Relaxed structures from a DFT study of an adlayer of atomic H on Si/Ti-terminated C54-TiSi2(131) (axes a < b < c)

They can include metastable forms and reference structures, such as a clean host or a free molecule. Learned potentials proposed many of the starting structures, and made any amorphous part.

A slab (H15Si48Ti24), relaxed in rev-vdW-DF2 with the first 36 atoms held:
87
Lattice="11.2998 0 0 -0.3276 9.7828 0 0 0 22.5" pbc="T T F"
Ti 2.534 0.134 6.02
Si -0.004 1.211 6
Si 8.731 2.317 6.04
Ti 6.192 3.394 6.02
Si 3.653 4.472 6
Si 1.088 5.578 6.04
Ti 9.849 6.655 6.02
Si 7.311 7.733 6
Si 4.746 8.839 6.04
Si 6.667 0.95 6.576
Si 4.103 2.057 6.615
Ti 1.564 3.134 6.596
Si 10.325 4.211 6.576
Si 7.76 5.317 6.615
Ti 5.221 6.395 6.596
Si 2.682 7.472 6.576
Si 0.117 8.578 6.615
Ti 8.879 9.656 6.596
Si 4.083 0.167 8.302
Si 1.518 1.274 8.342
Ti 10.279 2.351 8.322
Si 7.74 3.428 8.302
Si 5.175 4.535 8.342
Ti 2.636 5.612 8.322
Si 0.098 6.689 8.302
Si 8.832 7.796 8.342
Ti 6.294 8.873 8.322
Si 8.189 1.013 8.918
Ti 5.651 2.09 8.898
Si 3.112 3.168 8.878
Si 0.547 4.274 8.918
Ti 9.308 5.351 8.898
Si 6.769 6.428 8.878
Si 4.204 7.535 8.918
Ti 1.666 8.612 8.898
Si 10.427 9.69 8.878
Si 5.606 0.21 10.616
Ti 3.021 1.306 10.621
Si 0.488 2.421 10.584
Ti 6.71 4.559 10.624
Si 4.158 5.697 10.605
Si 7.814 8.93 10.575
Si 9.23 3.518 10.704
Si 1.615 6.751 10.651
Ti 10.32 7.832 10.657
Si 7.166 2.109 11.146
Si 0.915 0.004 11.239
Si 4.571 3.286 11.219
Si 10.844 5.373 11.191
Si 8.247 6.489 11.198
Si 3.201 8.633 11.192
Ti 9.723 1.054 11.34
Ti 2.095 4.314 11.31
Ti 5.743 7.583 11.287
Si 4.614 1.264 12.588
Si 0.641 7.82 12.666
Si 1.942 2.442 12.896
Si 5.739 5.686 12.863
Si 9.187 8.92 12.942
Ti 10.809 3.534 12.964
Si 8.216 4.699 12.957
Ti 3.084 6.829 13.05
Ti 7.045 0.398 13.087
Si 3.787 4.388 13.336
Ti 2.527 0.058 13.447
Si 0.077 1.062 13.367
Si 8.647 2.292 13.437
Ti 6.15 3.25 13.369
Ti 9.855 6.604 13.454
Si 7.277 7.564 13.492
Si 0.839 5.563 13.689
Si 4.506 8.874 13.752
H 1.95 8.077 14.001
H 6.161 1.622 14.249
H 2.685 1.829 14.207
H 9.953 8.355 14.282
H 8.318 0.963 14.421
H 0.612 4.088 14.412
H 4.313 7.405 14.448
H 9.775 2.831 14.488
H 4.421 3.503 14.489
H 0.692 0.374 14.639
H 2.122 6.003 14.577
H 5.742 9.409 14.627
H -0.192 6.297 14.809
H 3.42 9.579 14.854
H 7.122 7.412 14.989

A slab (H15Si48Ti24), relaxed in rev-vdW-DF2 with the first 36 atoms held:
87
Lattice="11.2998 0 0 -0.3276 9.7828 0 0 0 22.5" pbc="T T F"
Ti 2.534 0.134 6.02
Si -0.004 1.211 6
Si 8.731 2.317 6.04
Ti 6.192 3.394 6.02
Si 3.653 4.472 6
Si 1.088 5.578 6.04
Ti 9.849 6.655 6.02
Si 7.311 7.733 6
Si 4.746 8.839 6.04
Si 6.667 0.95 6.576
Si 4.103 2.057 6.615
Ti 1.564 3.134 6.596
Si 10.325 4.211 6.576
Si 7.76 5.317 6.615
Ti 5.221 6.395 6.596
Si 2.682 7.472 6.576
Si 0.117 8.578 6.615
Ti 8.879 9.656 6.596
Si 4.083 0.167 8.302
Si 1.518 1.274 8.342
Ti 10.279 2.351 8.322
Si 7.74 3.428 8.302
Si 5.175 4.535 8.342
Ti 2.636 5.612 8.322
Si 0.098 6.689 8.302
Si 8.832 7.796 8.342
Ti 6.294 8.873 8.322
Si 8.189 1.013 8.918
Ti 5.651 2.09 8.898
Si 3.112 3.168 8.878
Si 0.547 4.274 8.918
Ti 9.308 5.351 8.898
Si 6.769 6.428 8.878
Si 4.204 7.535 8.918
Ti 1.666 8.612 8.898
Si 10.427 9.69 8.878
Si 0.485 2.432 10.583
Ti 6.697 4.548 10.579
Si 4.16 5.682 10.61
Ti 10.354 7.825 10.648
Si 7.796 8.935 10.581
Si 5.588 0.237 10.658
Ti 3.034 1.316 10.659
Si 9.245 3.506 10.69
Si 1.61 6.756 10.664
Si 0.911 0.018 11.247
Si 7.192 2.108 11.193
Si 4.585 3.278 11.242
Si 10.843 5.371 11.202
Si 8.234 6.512 11.223
Si 3.207 8.638 11.185
Ti 9.724 1.046 11.307
Ti 2.09 4.327 11.329
Ti 5.736 7.583 11.288
Si 4.675 1.308 12.695
Si 8.166 4.617 12.748
Si 0.707 7.836 12.695
Si 1.952 2.448 12.912
Si 5.739 5.7 12.905
Si 9.224 8.929 12.869
Ti 7.086 0.223 12.973
Ti 10.712 3.562 13.047
Ti 3.112 6.792 12.976
Si 0.043 1.096 13.348
Ti 2.508 0.087 13.413
Ti 6.144 3.298 13.445
Si 3.794 4.374 13.368
Si 7.364 7.534 13.447
Ti 9.842 6.582 13.453
Si 8.424 2.304 13.69
Si 0.865 5.606 13.749
Si 4.484 8.846 13.717
H 9.569 4.809 13.985
H 9.971 8.348 14.2
H 2.639 1.846 14.259
H 8.229 0.811 14.385
H 4.268 7.36 14.392
H 0.615 4.132 14.45
H 0.624 0.363 14.602
H 9.715 2.747 14.572
H 4.385 3.624 14.624
H 2.132 6.086 14.61
H 5.742 9.335 14.595
H 8.117 6.959 14.718
H -0.207 6.318 14.84
H 3.391 9.512 14.816
H 7.348 2.945 14.857

A slab (H18Si48Ti24), relaxed in rev-vdW-DF2 with the first 36 atoms held:
90
Lattice="11.2998 0 0 -0.3276 9.7828 0 0 0 22.5" pbc="T T F"
Ti 2.534 0.134 6.02
Si -0.004 1.211 6
Si 8.731 2.317 6.04
Ti 6.192 3.394 6.02
Si 3.653 4.472 6
Si 1.088 5.578 6.04
Ti 9.849 6.655 6.02
Si 7.311 7.733 6
Si 4.746 8.839 6.04
Si 6.667 0.95 6.576
Si 4.103 2.057 6.615
Ti 1.564 3.134 6.596
Si 10.325 4.211 6.576
Si 7.76 5.317 6.615
Ti 5.221 6.395 6.596
Si 2.682 7.472 6.576
Si 0.117 8.578 6.615
Ti 8.879 9.656 6.596
Si 4.083 0.167 8.302
Si 1.518 1.274 8.342
Ti 10.279 2.351 8.322
Si 7.74 3.428 8.302
Si 5.175 4.535 8.342
Ti 2.636 5.612 8.322
Si 0.098 6.689 8.302
Si 8.832 7.796 8.342
Ti 6.294 8.873 8.322
Si 8.189 1.013 8.918
Ti 5.651 2.09 8.898
Si 3.112 3.168 8.878
Si 0.547 4.274 8.918
Ti 9.308 5.351 8.898
Si 6.769 6.428 8.878
Si 4.204 7.535 8.918
Ti 1.666 8.612 8.898
Si 10.427 9.69 8.878
Ti 3.021 1.306 10.624
Si 0.485 2.419 10.566
Ti 6.678 4.567 10.623
Si 4.142 5.68 10.567
Ti 10.335 7.828 10.624
Si 7.799 8.94 10.567
Si 5.594 0.226 10.655
Si 9.251 3.487 10.655
Si 1.608 6.748 10.655
Si 7.182 2.114 11.19
Si 10.839 5.375 11.19
Si 3.197 8.636 11.19
Si 0.911 0.007 11.254
Ti 9.728 1.045 11.306
Si 4.569 3.268 11.253
Ti 2.086 4.307 11.306
Si 8.226 6.528 11.254
Ti 5.743 7.567 11.306
Si 4.624 1.281 12.657
Si 8.28 4.542 12.657
Si 0.638 7.803 12.657
Si 1.916 2.431 12.877
Si 5.575 5.692 12.877
Si 9.232 8.953 12.878
Ti 7.064 0.291 13.034
Ti 10.722 3.552 13.034
Ti 3.079 6.812 13.034
Ti 2.519 0.077 13.45
Si 0.034 1.081 13.368
Ti 6.175 3.336 13.45
Si 3.692 4.342 13.367
Ti 9.833 6.598 13.45
Si 7.349 7.603 13.367
Si 8.469 2.324 13.724
Si 0.827 5.585 13.721
Si 4.485 8.845 13.722
H 5.877 1.559 13.954
H 9.534 4.821 13.954
H 1.89 8.083 13.953
H 2.659 1.839 14.208
H 6.316 5.098 14.208
H 9.972 8.359 14.21
H 8.25 0.85 14.439
H 0.608 4.111 14.439
H 4.267 7.372 14.439
H 0.647 0.376 14.629
H 9.752 2.78 14.598
H 4.305 3.634 14.627
H 2.111 6.04 14.597
H 7.96 6.897 14.629
H 5.768 9.303 14.596
H 7.397 3.029 14.852
H 11.057 6.29 14.85
H 3.414 9.551 14.851

A slab (H18Si48Ti24), relaxed in rev-vdW-DF2 with the first 36 atoms held:
90
Lattice="11.2998 0 0 -0.3276 9.7828 0 0 0 22.5" pbc="T T F"
Ti 2.534 0.134 6.02
Si -0.004 1.211 6
Si 8.731 2.317 6.04
Ti 6.192 3.394 6.02
Si 3.653 4.472 6
Si 1.088 5.578 6.04
Ti 9.849 6.655 6.02
Si 7.311 7.733 6
Si 4.746 8.839 6.04
Si 6.667 0.95 6.576
Si 4.103 2.057 6.615
Ti 1.564 3.134 6.596
Si 10.325 4.211 6.576
Si 7.76 5.317 6.615
Ti 5.221 6.395 6.596
Si 2.682 7.472 6.576
Si 0.117 8.578 6.615
Ti 8.879 9.656 6.596
Si 4.083 0.167 8.302
Si 1.518 1.274 8.342
Ti 10.279 2.351 8.322
Si 7.74 3.428 8.302
Si 5.175 4.535 8.342
Ti 2.636 5.612 8.322
Si 0.098 6.689 8.302
Si 8.832 7.796 8.342
Ti 6.294 8.873 8.322
Si 8.189 1.013 8.918
Ti 5.651 2.09 8.898
Si 3.112 3.168 8.878
Si 0.547 4.274 8.918
Ti 9.308 5.351 8.898
Si 6.769 6.428 8.878
Si 4.204 7.535 8.918
Ti 1.666 8.612 8.898
Si 10.427 9.69 8.878
Ti 3.02 1.306 10.624
Si 0.484 2.419 10.566
Ti 6.678 4.567 10.624
Si 4.141 5.679 10.566
Ti 10.335 7.828 10.624
Si 7.799 8.941 10.566
Si 5.592 0.226 10.656
Si 9.25 3.487 10.656
Si 1.607 6.748 10.656
Si 7.181 2.115 11.19
Si 10.839 5.376 11.19
Si 3.196 8.636 11.19
Si 0.911 0.007 11.254
Ti 9.727 1.046 11.305
Si 4.568 3.268 11.254
Ti 2.084 4.307 11.305
Si 8.226 6.529 11.254
Ti 5.742 7.568 11.305
Si 4.622 1.281 12.658
Si 8.28 4.542 12.658
Si 0.637 7.803 12.658
Si 1.914 2.432 12.877
Si 5.571 5.693 12.876
Si 9.229 8.954 12.877
Ti 7.064 0.291 13.033
Ti 10.721 3.552 13.033
Ti 3.079 6.812 13.033
Si 0.031 1.083 13.367
Si 3.688 4.344 13.367
Si 7.346 7.605 13.366
Ti 2.516 0.075 13.451
Ti 6.174 3.337 13.452
Ti 9.831 6.598 13.451
Si 8.467 2.325 13.723
Si 0.824 5.587 13.724
Si 4.483 8.847 13.723
H 5.877 1.559 13.956
H 9.534 4.82 13.956
H 1.893 8.081 13.957
H 2.654 1.837 14.21
H 6.311 5.099 14.209
H 9.968 8.36 14.21
H 8.25 0.851 14.439
H 0.607 4.112 14.439
H 4.265 7.372 14.438
H 0.637 0.376 14.63
H 9.752 2.781 14.595
H 4.296 3.637 14.63
H 2.11 6.042 14.595
H 7.956 6.897 14.627
H 5.767 9.303 14.595
H 7.396 3.029 14.854
H 11.054 6.289 14.854
H 3.412 9.551 14.853

A slab (H18Si48Ti24), relaxed in rev-vdW-DF2 with the first 36 atoms held:
90
Lattice="11.2998 0 0 -0.3276 9.7828 0 0 0 22.5" pbc="T T F"
Ti 2.534 0.134 6.02
Si -0.004 1.211 6
Si 8.731 2.317 6.04
Ti 6.192 3.394 6.02
Si 3.653 4.472 6
Si 1.088 5.578 6.04
Ti 9.849 6.655 6.02
Si 7.311 7.733 6
Si 4.746 8.839 6.04
Si 6.667 0.95 6.576
Si 4.103 2.057 6.615
Ti 1.564 3.134 6.596
Si 10.325 4.211 6.576
Si 7.76 5.317 6.615
Ti 5.221 6.395 6.596
Si 2.682 7.472 6.576
Si 0.117 8.578 6.615
Ti 8.879 9.656 6.596
Si 4.083 0.167 8.302
Si 1.518 1.274 8.342
Ti 10.279 2.351 8.322
Si 7.74 3.428 8.302
Si 5.175 4.535 8.342
Ti 2.636 5.612 8.322
Si 0.098 6.689 8.302
Si 8.832 7.796 8.342
Ti 6.294 8.873 8.322
Si 8.189 1.013 8.918
Ti 5.651 2.09 8.898
Si 3.112 3.168 8.878
Si 0.547 4.274 8.918
Ti 9.308 5.351 8.898
Si 6.769 6.428 8.878
Si 4.204 7.535 8.918
Ti 1.666 8.612 8.898
Si 10.427 9.69 8.878
Ti 3.02 1.306 10.624
Si 0.484 2.419 10.566
Ti 6.678 4.567 10.624
Si 4.141 5.68 10.566
Ti 10.335 7.828 10.624
Si 7.799 8.94 10.567
Si 5.593 0.225 10.654
Si 9.25 3.487 10.655
Si 1.607 6.748 10.655
Si 7.181 2.114 11.19
Si 10.838 5.376 11.19
Si 3.196 8.636 11.19
Si 0.912 0.006 11.252
Ti 9.728 1.046 11.306
Si 4.569 3.268 11.253
Ti 2.085 4.307 11.305
Si 8.226 6.527 11.254
Ti 5.743 7.567 11.306
Si 4.623 1.281 12.657
Si 8.279 4.541 12.658
Si 0.637 7.803 12.657
Si 1.915 2.432 12.877
Si 5.573 5.691 12.877
Si 9.23 8.953 12.878
Ti 7.063 0.291 13.034
Ti 10.722 3.552 13.033
Ti 3.079 6.813 13.034
Si 0.034 1.081 13.367
Si 3.69 4.342 13.366
Si 7.348 7.603 13.367
Ti 2.519 0.076 13.45
Ti 6.175 3.335 13.45
Ti 9.832 6.598 13.45
Si 8.47 2.323 13.722
Si 0.827 5.585 13.721
Si 4.486 8.844 13.72
H 5.875 1.558 13.957
H 9.533 4.82 13.953
H 1.894 8.081 13.956
H 2.657 1.837 14.209
H 6.314 5.098 14.209
H 9.971 8.359 14.209
H 8.25 0.848 14.439
H 0.61 4.111 14.439
H 4.266 7.371 14.439
H 0.643 0.374 14.629
H 9.752 2.782 14.597
H 4.298 3.633 14.626
H 2.111 6.041 14.595
H 7.956 6.896 14.628
H 5.767 9.304 14.596
H 11.057 6.291 14.85
H 3.416 9.553 14.849
H 7.398 3.027 14.851

A slab (H18Si48Ti24), relaxed in rev-vdW-DF2 with the first 36 atoms held:
90
Lattice="11.2998 0 0 -0.3276 9.7828 0 0 0 22.5" pbc="T T F"
Ti 2.534 0.134 6.02
Si -0.004 1.211 6
Si 8.731 2.317 6.04
Ti 6.192 3.394 6.02
Si 3.653 4.472 6
Si 1.088 5.578 6.04
Ti 9.849 6.655 6.02
Si 7.311 7.733 6
Si 4.746 8.839 6.04
Si 6.667 0.95 6.576
Si 4.103 2.057 6.615
Ti 1.564 3.134 6.596
Si 10.325 4.211 6.576
Si 7.76 5.317 6.615
Ti 5.221 6.395 6.596
Si 2.682 7.472 6.576
Si 0.117 8.578 6.615
Ti 8.879 9.656 6.596
Si 4.083 0.167 8.302
Si 1.518 1.274 8.342
Ti 10.279 2.351 8.322
Si 7.74 3.428 8.302
Si 5.175 4.535 8.342
Ti 2.636 5.612 8.322
Si 0.098 6.689 8.302
Si 8.832 7.796 8.342
Ti 6.294 8.873 8.322
Si 8.189 1.013 8.918
Ti 5.651 2.09 8.898
Si 3.112 3.168 8.878
Si 0.547 4.274 8.918
Ti 9.308 5.351 8.898
Si 6.769 6.428 8.878
Si 4.204 7.535 8.918
Ti 1.666 8.612 8.898
Si 10.427 9.69 8.878
Ti 3.025 1.305 10.62
Si 0.483 2.417 10.56
Ti 6.678 4.566 10.617
Si 4.14 5.679 10.565
Ti 10.33 7.834 10.636
Si 7.798 8.938 10.573
Si 5.602 0.227 10.656
Si 9.254 3.485 10.657
Si 1.611 6.755 10.658
Si 7.195 2.12 11.214
Si 4.571 3.266 11.25
Si 10.853 5.376 11.18
Si 3.206 8.637 11.189
Si 0.602 9.777 11.214
Ti 9.742 1.031 11.287
Ti 2.083 4.308 11.29
Si 8.224 6.524 11.253
Ti 5.744 7.566 11.305
Si 4.628 1.278 12.657
Si 8.283 4.551 12.673
Si 0.632 7.815 12.658
Si 1.929 2.41 12.829
Si 5.57 5.687 12.87
Si 9.233 8.959 12.911
Ti 7.059 0.277 13.031
Ti 3.073 6.813 13.028
Ti 10.724 3.522 13.072
Ti 2.51 0.08 13.439
Si 0.02 1.084 13.403
Si 3.683 4.343 13.357
Si 7.346 7.595 13.371
Ti 6.167 3.337 13.453
Ti 9.831 6.569 13.467
Si 8.467 2.329 13.703
Si 0.843 5.612 13.716
Si 4.468 8.851 13.734
H 5.878 1.557 13.952
H 1.875 8.091 13.958
H 9.591 4.764 14.059
H 2.675 1.843 14.18
H 6.307 5.097 14.206
H 9.953 8.333 14.239
H 8.256 0.852 14.422
H 0.656 4.148 14.401
H 4.258 7.371 14.433
H 10.688 2.253 14.476
H 0.754 0.308 14.582
H 4.281 3.64 14.626
H 2.127 6.06 14.596
H 7.94 6.896 14.642
H 5.76 9.294 14.6
H 7.458 3.028 14.851
H 11.078 6.299 14.854
H 3.389 9.548 14.862

A slab (H24Si48Ti24), relaxed in rev-vdW-DF2 with the first 36 atoms held:
96
Lattice="11.2998 0 0 -0.3276 9.7828 0 0 0 22.5" pbc="T T F"
Ti 2.534 0.134 6.02
Si -0.004 1.211 6
Si 8.731 2.317 6.04
Ti 6.192 3.394 6.02
Si 3.653 4.472 6
Si 1.088 5.578 6.04
Ti 9.849 6.655 6.02
Si 7.311 7.733 6
Si 4.746 8.839 6.04
Si 6.667 0.95 6.576
Si 4.103 2.057 6.615
Ti 1.564 3.134 6.596
Si 10.325 4.211 6.576
Si 7.76 5.317 6.615
Ti 5.221 6.395 6.596
Si 2.682 7.472 6.576
Si 0.117 8.578 6.615
Ti 8.879 9.656 6.596
Si 4.083 0.167 8.302
Si 1.518 1.274 8.342
Ti 10.279 2.351 8.322
Si 7.74 3.428 8.302
Si 5.175 4.535 8.342
Ti 2.636 5.612 8.322
Si 0.098 6.689 8.302
Si 8.832 7.796 8.342
Ti 6.294 8.873 8.322
Si 8.189 1.013 8.918
Ti 5.651 2.09 8.898
Si 3.112 3.168 8.878
Si 0.547 4.274 8.918
Ti 9.308 5.351 8.898
Si 6.769 6.428 8.878
Si 4.204 7.535 8.918
Ti 1.666 8.612 8.898
Si 10.427 9.69 8.878
Si 5.613 0.218 10.621
Ti 3.05 1.308 10.607
Si 0.494 2.399 10.599
Si 9.252 3.458 10.613
Ti 6.703 4.565 10.637
Si 4.161 5.679 10.564
Si 1.629 6.761 10.635
Si 7.797 8.934 10.576
Ti 10.361 7.856 10.714
Si 0.971 0.007 11.203
Si 7.195 2.109 11.167
Si 4.597 3.252 11.152
Ti 2.08 4.353 11.216
Si 10.875 5.335 11.183
Si 8.254 6.521 11.186
Si 3.236 8.622 11.195
Ti 9.708 1.046 11.298
Ti 5.749 7.577 11.294
Si 4.644 1.317 12.671
Si 2.016 2.464 12.738
Si 8.342 4.586 12.703
Si 0.726 7.858 12.736
Si 5.595 5.646 12.783
H 1.809 5.327 12.913
Si 9.148 8.891 12.916
Ti 7.025 0.31 13.011
H 10.412 1.584 13.028
Ti 10.708 3.428 13.016
Ti 3.115 6.689 13.054
Ti 6.177 3.343 13.396
Ti 9.886 6.489 13.382
Ti 2.536 0.163 13.495
Si 3.733 4.143 13.475
Si 7.259 7.563 13.468
Si 4.532 8.802 13.629
Si 8.393 2.364 13.789
H 5.925 1.577 13.939
H 3.731 1.459 14.035
H 10.73 4.956 14.093
H 8.406 5.602 14.066
H 0.845 8.809 14.084
H 6.263 5.068 14.17
H 9.864 8.312 14.225
Si 0.484 1.247 14.312
H 8.244 0.866 14.422
H 3.334 5.326 14.437
Si 0.864 5.963 14.446
H 4.335 7.353 14.353
H 9.616 2.895 14.621
H 4.698 3.521 14.645
H 5.746 9.361 14.565
H 0.254 2.776 14.703
H 2.162 6.915 14.718
H 3.411 9.355 14.778
H 7.332 3.065 14.874
H 6.992 7.333 14.933
H 10.745 0.628 15.198
H 1.847 0.898 15.153
H 1.287 4.836 15.331
H 11.038 6.679 15.294

A slab (H24Si48Ti24), relaxed in rev-vdW-DF2 with the first 36 atoms held:
96
Lattice="11.2998 0 0 -0.3276 9.7828 0 0 0 22.5" pbc="T T F"
Ti 2.534 0.134 6.02
Si -0.004 1.211 6
Si 8.731 2.317 6.04
Ti 6.192 3.394 6.02
Si 3.653 4.472 6
Si 1.088 5.578 6.04
Ti 9.849 6.655 6.02
Si 7.311 7.733 6
Si 4.746 8.839 6.04
Si 6.667 0.95 6.576
Si 4.103 2.057 6.615
Ti 1.564 3.134 6.596
Si 10.325 4.211 6.576
Si 7.76 5.317 6.615
Ti 5.221 6.395 6.596
Si 2.682 7.472 6.576
Si 0.117 8.578 6.615
Ti 8.879 9.656 6.596
Si 4.083 0.167 8.302
Si 1.518 1.274 8.342
Ti 10.279 2.351 8.322
Si 7.74 3.428 8.302
Si 5.175 4.535 8.342
Ti 2.636 5.612 8.322
Si 0.098 6.689 8.302
Si 8.832 7.796 8.342
Ti 6.294 8.873 8.322
Si 8.189 1.013 8.918
Ti 5.651 2.09 8.898
Si 3.112 3.168 8.878
Si 0.547 4.274 8.918
Ti 9.308 5.351 8.898
Si 6.769 6.428 8.878
Si 4.204 7.535 8.918
Ti 1.666 8.612 8.898
Si 10.427 9.69 8.878
Si 4.195 5.666 10.55
Si 7.834 8.895 10.547
Si 5.607 0.227 10.626
Si 0.482 2.391 10.578
Ti 6.691 4.588 10.65
Ti 3.027 1.324 10.673
Si 9.263 3.494 10.682
Si 1.66 6.772 10.668
Ti 10.354 7.842 10.694
Si 7.134 2.147 11.138
Si 10.834 5.412 11.121
Si 4.609 3.216 11.227
Ti 2.104 4.312 11.201
Si 3.23 8.674 11.191
Si 0.627 9.727 11.243
Si 8.26 6.46 11.266
Ti 5.767 7.595 11.287
Ti 9.697 1.03 11.361
H 1.005 4.897 12.53
Ti 7.186 0.33 12.818
Si 4.7 1.162 12.812
Si 2.004 2.474 12.85
Si 8.329 4.298 12.774
Si 0.759 7.665 12.848
Si 5.641 5.729 12.877
Ti 3.25 6.858 12.905
Si 9.22 8.854 12.902
Ti 10.978 3.737 13
H 5.734 8.588 13.043
H 8.693 1.405 13.053
Si 3.63 4.443 13.296
Ti 2.386 0.094 13.442
Si -0.001 1.229 13.355
Ti 9.816 6.508 13.418
Ti 6.016 3.343 13.46
Si 7.283 7.533 13.625
H 9.555 4.703 13.928
H 2.685 1.841 14.208
H 4.949 2.02 14.153
H 6.375 5.035 14.208
H 2.845 5.539 14.24
H 9.965 8.273 14.224
H 1.05 8.54 14.183
Si 4.173 8.978 14.292
Si 7.846 2.137 14.443
H 10.787 2.375 14.366
H 4.226 7.341 14.437
H 0.739 0.452 14.532
H 4.35 3.725 14.516
Si 0.627 5.846 14.5
H 8.317 6.486 14.452
H 0.712 4.228 14.565
H 7.491 0.572 14.706
H 6.665 7.775 14.972
H 10.413 6.185 15.129
H 2.731 9.324 15.072
H 6.576 2.848 15.196
H 8.936 2.305 15.44
H 5.012 9.247 15.495
H 1.287 6.162 15.806

A slab (H24Si48Ti24), relaxed in rev-vdW-DF2 with the first 36 atoms held:
96
Lattice="11.2998 0 0 -0.3276 9.7828 0 0 0 22.5" pbc="T T F"
Ti 2.534 0.134 6.02
Si -0.004 1.211 6
Si 8.731 2.317 6.04
Ti 6.192 3.394 6.02
Si 3.653 4.472 6
Si 1.088 5.578 6.04
Ti 9.849 6.655 6.02
Si 7.311 7.733 6
Si 4.746 8.839 6.04
Si 6.667 0.95 6.576
Si 4.103 2.057 6.615
Ti 1.564 3.134 6.596
Si 10.325 4.211 6.576
Si 7.76 5.317 6.615
Ti 5.221 6.395 6.596
Si 2.682 7.472 6.576
Si 0.117 8.578 6.615
Ti 8.879 9.656 6.596
Si 4.083 0.167 8.302
Si 1.518 1.274 8.342
Ti 10.279 2.351 8.322
Si 7.74 3.428 8.302
Si 5.175 4.535 8.342
Ti 2.636 5.612 8.322
Si 0.098 6.689 8.302
Si 8.832 7.796 8.342
Ti 6.294 8.873 8.322
Si 8.189 1.013 8.918
Ti 5.651 2.09 8.898
Si 3.112 3.168 8.878
Si 0.547 4.274 8.918
Ti 9.308 5.351 8.898
Si 6.769 6.428 8.878
Si 4.204 7.535 8.918
Ti 1.666 8.612 8.898
Si 10.427 9.69 8.878
Si 7.83 8.888 10.549
Si 5.595 0.222 10.627
Si 0.479 2.407 10.582
Ti 6.687 4.578 10.644
Si 4.191 5.669 10.556
Si 1.647 6.79 10.637
Ti 3.017 1.327 10.685
Si 9.28 3.497 10.68
Ti 10.345 7.837 10.688
Si 7.138 2.135 11.135
Si 4.601 3.214 11.226
Ti 2.107 4.338 11.211
Si 10.889 5.399 11.156
Si 3.225 8.662 11.202
Si 0.608 9.737 11.245
Si 8.261 6.442 11.259
Ti 5.762 7.588 11.281
Ti 9.693 1.033 11.367
H 1.853 5.469 12.673
Ti 7.165 0.305 12.817
Si 4.682 1.151 12.805
Si 8.33 4.259 12.77
Si 0.726 7.729 12.838
Si 1.977 2.513 12.877
Si 5.64 5.702 12.854
Ti 3.183 6.771 12.902
Si 9.2 8.842 12.893
Ti 10.91 3.707 12.997
H 5.749 8.557 13.034
H 8.682 1.369 13.061
Si -0.016 1.234 13.37
Si 3.654 4.373 13.355
Ti 9.817 6.498 13.401
Ti 2.36 0.113 13.45
Ti 6.024 3.319 13.454
Si 7.268 7.508 13.625
H 9.526 4.705 13.94
H 4.962 1.992 14.148
H 2.67 1.843 14.223
H 6.414 5.011 14.178
H 9.948 8.265 14.217
H 1.012 8.569 14.192
Si 4.14 8.99 14.304
Si 7.849 2.107 14.436
H 10.789 2.374 14.39
H 3.049 5.478 14.367
Si 0.648 5.85 14.419
H 4.22 7.373 14.373
H 0.745 4.236 14.466
H 8.324 6.488 14.452
H 0.727 0.467 14.551
H 4.474 3.691 14.556
H 7.468 0.542 14.699
H 6.646 7.747 14.971
H 10.447 6.176 15.094
H 2.7 9.319 15.078
H 6.578 2.831 15.186
H 8.93 2.26 15.445
H 4.983 9.236 15.51
H 1.316 6.144 15.727

A slab (H26Si48Ti24), relaxed in rev-vdW-DF2 with the first 36 atoms held:
98
Lattice="11.2998 0 0 -0.3276 9.7828 0 0 0 22.5" pbc="T T F"
Ti 2.534 0.134 6.02
Si -0.004 1.211 6
Si 8.731 2.317 6.04
Ti 6.192 3.394 6.02
Si 3.653 4.472 6
Si 1.088 5.578 6.04
Ti 9.849 6.655 6.02
Si 7.311 7.733 6
Si 4.746 8.839 6.04
Si 6.667 0.95 6.576
Si 4.103 2.057 6.615
Ti 1.564 3.134 6.596
Si 10.325 4.211 6.576
Si 7.76 5.317 6.615
Ti 5.221 6.395 6.596
Si 2.682 7.472 6.576
Si 0.117 8.578 6.615
Ti 8.879 9.656 6.596
Si 4.083 0.167 8.302
Si 1.518 1.274 8.342
Ti 10.279 2.351 8.322
Si 7.74 3.428 8.302
Si 5.175 4.535 8.342
Ti 2.636 5.612 8.322
Si 0.098 6.689 8.302
Si 8.832 7.796 8.342
Ti 6.294 8.873 8.322
Si 8.189 1.013 8.918
Ti 5.651 2.09 8.898
Si 3.112 3.168 8.878
Si 0.547 4.274 8.918
Ti 9.308 5.351 8.898
Si 6.769 6.428 8.878
Si 4.204 7.535 8.918
Ti 1.666 8.612 8.898
Si 10.427 9.69 8.878
Ti 3.055 1.293 10.624
Si 0.49 2.397 10.587
Si 9.244 3.474 10.612
Si 4.168 5.655 10.554
Si 1.614 6.754 10.639
Si 7.809 8.925 10.553
Si 5.613 0.237 10.654
Ti 6.682 4.583 10.652
Ti 10.369 7.834 10.654
Si 0.947 0.007 11.186
Ti 9.698 1.06 11.226
Si 7.199 2.126 11.162
Si 4.595 3.219 11.208
Ti 2.081 4.345 11.243
Si 10.852 5.33 11.191
Si 8.263 6.509 11.177
Si 3.24 8.586 11.19
Ti 5.762 7.573 11.255
Si 1.965 2.446 12.719
Si 8.32 4.564 12.674
Si 0.686 7.851 12.707
Si 4.64 1.237 12.765
Si 9.257 8.937 12.771
Si 5.608 5.703 12.862
H 5.47 8.649 12.86
Ti 7.099 0.248 12.984
H 10.274 1.62 13.029
Ti 10.718 3.408 12.984
H 1.725 5.366 13.027
Ti 3.043 6.723 13.104
Ti 6.16 3.337 13.421
Si 3.722 4.206 13.432
Si 7.364 7.571 13.4
Ti 2.442 0.152 13.492
Ti 9.798 6.569 13.506
Si 8.397 2.412 13.788
H 10.878 5.049 13.915
H 5.903 1.524 13.969
H 0.699 8.889 14.019
H 3.593 1.495 14.072
H 8.756 5.195 14.15
H 6.325 5.074 14.208
H 9.913 8.381 14.151
Si 4.209 8.895 14.248
H 8.342 0.902 14.326
Si 0.366 1.296 14.25
H 4.291 7.285 14.381
H 6.884 8.69 14.441
H 3.31 5.358 14.451
Si 0.828 6.009 14.475
H 9.606 2.96 14.624
H 4.608 3.535 14.62
H 8.24 6.902 14.604
H 0.238 2.837 14.691
H 2.098 6.994 14.75
H 7.31 3.01 14.901
H 1.72 0.927 15.081
H 2.806 9.281 15.054
H 10.642 0.677 15.156
H 10.865 6.692 15.241
H 1.197 4.967 15.479
H 4.999 9.142 15.495
